Relaxed structures from a DFT study of CH3CHCH2 adsorbed on N/Ti-terminated TiN(100)

They can include metastable forms and reference structures, such as a clean host or a free molecule. Learned potentials proposed many of the starting structures, and made any amorphous part.

A slab (C3H6N48Ti48), relaxed in rev-vdW-DF2 with the first 48 atoms held:
105
Lattice="10.7848 0 0 -4.148 9.9552 0 0 0 25" pbc="T T F"
N 0.01 0 6
Ti 2.084 0.415 6
N 4.158 0.83 6
Ti 6.232 1.244 6
N 8.306 1.659 6
Ti -0.405 2.074 6
N 1.669 2.489 6
Ti 3.743 2.904 6
N 5.817 3.318 6
Ti 7.891 3.733 6
N -0.82 4.148 6
Ti 1.254 4.563 6
N 3.328 4.978 6
Ti 5.402 5.392 6
N 7.476 5.807 6
Ti -1.234 6.222 6
N 0.84 6.637 6
Ti 2.914 7.052 6
N 4.988 7.466 6
Ti 7.062 7.881 6
N -1.649 8.296 6
Ti 0.425 8.711 6
N 2.499 9.126 6
Ti 4.573 9.54 6
Ti 0.01 0 8.115
N 2.084 0.415 8.115
Ti 4.158 0.83 8.115
N 6.232 1.244 8.115
Ti 8.306 1.659 8.115
N -0.405 2.074 8.115
Ti 1.669 2.489 8.115
N 3.743 2.904 8.115
Ti 5.817 3.318 8.115
N 7.891 3.733 8.115
Ti -0.82 4.148 8.115
N 1.254 4.563 8.115
Ti 3.328 4.978 8.115
N 5.402 5.392 8.115
Ti 7.476 5.807 8.115
N -1.234 6.222 8.115
Ti 0.84 6.637 8.115
N 2.914 7.052 8.115
Ti 4.988 7.466 8.115
N 7.062 7.881 8.115
Ti -1.649 8.296 8.115
N 0.425 8.711 8.115
Ti 2.499 9.126 8.115
N 4.573 9.54 8.115
N 0.01 -0.001 10.241
Ti 2.082 0.408 10.217
N 4.158 0.827 10.242
Ti 6.233 1.25 10.219
N 8.306 1.659 10.241
Ti -0.406 2.07 10.22
N 1.669 2.492 10.241
Ti 3.745 2.912 10.221
N 5.816 3.319 10.241
Ti 7.887 3.73 10.22
N -0.819 4.149 10.243
Ti 1.256 4.585 10.237
N 3.327 4.979 10.238
Ti 5.396 5.388 10.223
N 7.478 5.808 10.245
Ti -1.218 6.229 10.23
N 0.84 6.637 10.247
Ti 2.898 7.042 10.231
N 4.986 7.465 10.243
Ti 7.067 7.885 10.22
N -1.648 8.294 10.242
Ti 0.425 8.689 10.235
N 2.498 9.125 10.244
Ti 4.575 9.543 10.221
Ti 0.009 0 12.235
Ti 4.157 0.831 12.232
Ti 8.306 1.658 12.236
Ti 1.668 2.486 12.23
Ti 5.818 3.318 12.237
Ti -0.826 4.143 12.232
Ti 3.334 4.977 12.237
Ti 7.474 5.807 12.236
Ti 4.991 7.469 12.232
Ti -1.654 8.299 12.233
Ti 2.501 9.13 12.232
Ti 0.842 6.632 12.311
N 2.083 0.416 12.387
N 6.232 1.244 12.388
N -0.405 2.074 12.389
N 3.743 2.901 12.389
N 7.891 3.733 12.389
N 1.255 4.546 12.371
N 5.404 5.394 12.391
N -1.241 6.218 12.391
N 2.922 7.054 12.383
N 7.06 7.881 12.388
N 0.421 8.729 12.373
N 4.573 9.54 12.389
H 2.691 4.49 14.717
H -0.275 7.519 14.938
C 0.764 7.194 15
H 0.285 5.147 15.072
C 1.089 5.891 15.094
H 1.523 7.976 15.08
H 3.231 6.145 15.187
C 2.467 5.371 15.348
H 2.554 5.015 16.389

A slab (C3H6N48Ti48), relaxed in rev-vdW-DF2 with the first 48 atoms held:
105
Lattice="10.7848 0 0 -4.148 9.9552 0 0 0 25" pbc="T T F"
N 0.01 0 6
Ti 2.084 0.415 6
N 4.158 0.83 6
Ti 6.232 1.244 6
N 8.306 1.659 6
Ti -0.405 2.074 6
N 1.669 2.489 6
Ti 3.743 2.904 6
N 5.817 3.318 6
Ti 7.891 3.733 6
N -0.82 4.148 6
Ti 1.254 4.563 6
N 3.328 4.978 6
Ti 5.402 5.392 6
N 7.476 5.807 6
Ti -1.234 6.222 6
N 0.84 6.637 6
Ti 2.914 7.052 6
N 4.988 7.466 6
Ti 7.062 7.881 6
N -1.649 8.296 6
Ti 0.425 8.711 6
N 2.499 9.126 6
Ti 4.573 9.54 6
Ti 0.01 0 8.115
N 2.084 0.415 8.115
Ti 4.158 0.83 8.115
N 6.232 1.244 8.115
Ti 8.306 1.659 8.115
N -0.405 2.074 8.115
Ti 1.669 2.489 8.115
N 3.743 2.904 8.115
Ti 5.817 3.318 8.115
N 7.891 3.733 8.115
Ti -0.82 4.148 8.115
N 1.254 4.563 8.115
Ti 3.328 4.978 8.115
N 5.402 5.392 8.115
Ti 7.476 5.807 8.115
N -1.234 6.222 8.115
Ti 0.84 6.637 8.115
N 2.914 7.052 8.115
Ti 4.988 7.466 8.115
N 7.062 7.881 8.115
Ti -1.649 8.296 8.115
N 0.425 8.711 8.115
Ti 2.499 9.126 8.115
N 4.573 9.54 8.115
N 0.01 -0.001 10.247
Ti 2.068 0.408 10.23
N 4.156 0.829 10.245
Ti 6.238 1.249 10.223
N 8.307 1.658 10.238
Ti -0.407 2.051 10.237
N 1.669 2.488 10.243
Ti 3.748 2.906 10.22
N 5.818 3.318 10.241
Ti 7.889 3.724 10.221
N -0.819 4.145 10.241
Ti 1.256 4.567 10.22
N 3.329 4.978 10.241
Ti 5.402 5.387 10.219
N 7.476 5.81 10.242
Ti -1.233 6.229 10.217
N 0.839 6.637 10.241
Ti 2.911 7.049 10.221
N 4.988 7.467 10.244
Ti 7.061 7.903 10.235
N -1.651 8.298 10.242
Ti 0.419 8.707 10.22
N 2.501 9.127 10.243
Ti 4.588 9.55 10.231
Ti 4.16 0.83 12.236
Ti 8.3 1.66 12.237
Ti 1.675 2.494 12.232
Ti 5.816 3.319 12.237
Ti -0.819 4.151 12.23
Ti 3.328 4.979 12.236
Ti 7.477 5.806 12.232
Ti 0.84 6.637 12.236
Ti 4.985 7.462 12.232
Ti -1.645 8.293 12.233
Ti 2.495 9.123 12.232
Ti 0.007 0.005 12.311
N 2.091 0.418 12.391
N 6.23 1.243 12.391
N -0.405 2.091 12.371
N 3.743 2.904 12.389
N 7.891 3.736 12.389
N 1.255 4.563 12.389
N 5.402 5.393 12.388
N -1.234 6.221 12.387
N 2.913 7.052 12.389
N 7.065 7.863 12.373
N 0.426 8.711 12.388
N 4.564 9.538 12.382
H 8.942 2.153 14.715
H -3.034 9.07 14.941
C 6.713 9.398 15
C -0.246 0.746 15.094
H 0.559 1.489 15.075
H 5.952 8.617 15.077
H 8.396 0.496 15.176
C 9.161 1.268 15.343
H 9.069 1.621 16.385

A slab (C3H6N48Ti48), relaxed in rev-vdW-DF2 with the first 48 atoms held:
105
Lattice="10.7848 0 0 -4.148 9.9552 0 0 0 25" pbc="T T F"
N 0.01 0 6
Ti 2.084 0.415 6
N 4.158 0.83 6
Ti 6.232 1.244 6
N 8.306 1.659 6
Ti -0.405 2.074 6
N 1.669 2.489 6
Ti 3.743 2.904 6
N 5.817 3.318 6
Ti 7.891 3.733 6
N -0.82 4.148 6
Ti 1.254 4.563 6
N 3.328 4.978 6
Ti 5.402 5.392 6
N 7.476 5.807 6
Ti -1.234 6.222 6
N 0.84 6.637 6
Ti 2.914 7.052 6
N 4.988 7.466 6
Ti 7.062 7.881 6
N -1.649 8.296 6
Ti 0.425 8.711 6
N 2.499 9.126 6
Ti 4.573 9.54 6
Ti 0.01 0 8.115
N 2.084 0.415 8.115
Ti 4.158 0.83 8.115
N 6.232 1.244 8.115
Ti 8.306 1.659 8.115
N -0.405 2.074 8.115
Ti 1.669 2.489 8.115
N 3.743 2.904 8.115
Ti 5.817 3.318 8.115
N 7.891 3.733 8.115
Ti -0.82 4.148 8.115
N 1.254 4.563 8.115
Ti 3.328 4.978 8.115
N 5.402 5.392 8.115
Ti 7.476 5.807 8.115
N -1.234 6.222 8.115
Ti 0.84 6.637 8.115
N 2.914 7.052 8.115
Ti 4.988 7.466 8.115
N 7.062 7.881 8.115
Ti -1.649 8.296 8.115
N 0.425 8.711 8.115
Ti 2.499 9.126 8.115
N 4.573 9.54 8.115
Ti 2.086 0.419 10.22
N 4.158 0.829 10.241
Ti 6.231 1.239 10.219
N 8.306 1.661 10.242
Ti -0.403 2.081 10.217
N 1.669 2.489 10.241
Ti 3.74 2.901 10.221
N 5.817 3.319 10.244
Ti 7.891 3.755 10.235
N -0.821 4.149 10.242
Ti 1.249 4.559 10.22
N 3.33 4.978 10.243
Ti 5.418 5.402 10.231
N 7.476 5.807 10.247
Ti -1.251 6.215 10.23
N 0.838 6.636 10.245
Ti 2.92 7.056 10.223
N 4.989 7.465 10.238
Ti 7.06 7.859 10.237
N -1.65 8.295 10.244
Ti 0.429 8.713 10.22
N 2.499 9.125 10.241
Ti 4.571 9.532 10.221
N -4.138 9.952 10.241
Ti 0.011 0.003 12.23
Ti 4.158 0.83 12.236
Ti 8.307 1.658 12.232
Ti 1.67 2.489 12.235
Ti 5.815 3.314 12.232
Ti -0.815 4.145 12.233
Ti 3.325 4.975 12.232
Ti 0.842 6.637 12.236
Ti 4.982 7.467 12.237
Ti -1.643 8.301 12.232
Ti 2.498 9.126 12.236
Ti 7.473 5.811 12.311
N 2.084 0.415 12.389
N 6.232 1.245 12.388
N -0.404 2.073 12.387
N 3.743 2.903 12.389
N 7.895 3.715 12.373
N 1.255 4.563 12.388
N 5.393 5.389 12.382
N -1.228 6.225 12.392
N 2.911 7.05 12.391
N 7.061 7.898 12.372
N 0.425 8.711 12.389
N 4.573 9.543 12.389
H 5.6 7.94 14.719
H 8.583 4.926 14.941
C 7.542 5.245 15.001
H 6.788 4.457 15.078
C 7.209 6.546 15.096
H -2.777 7.295 15.077
H 5.068 6.279 15.18
C 5.827 7.056 15.346
H 5.734 7.408 16.389
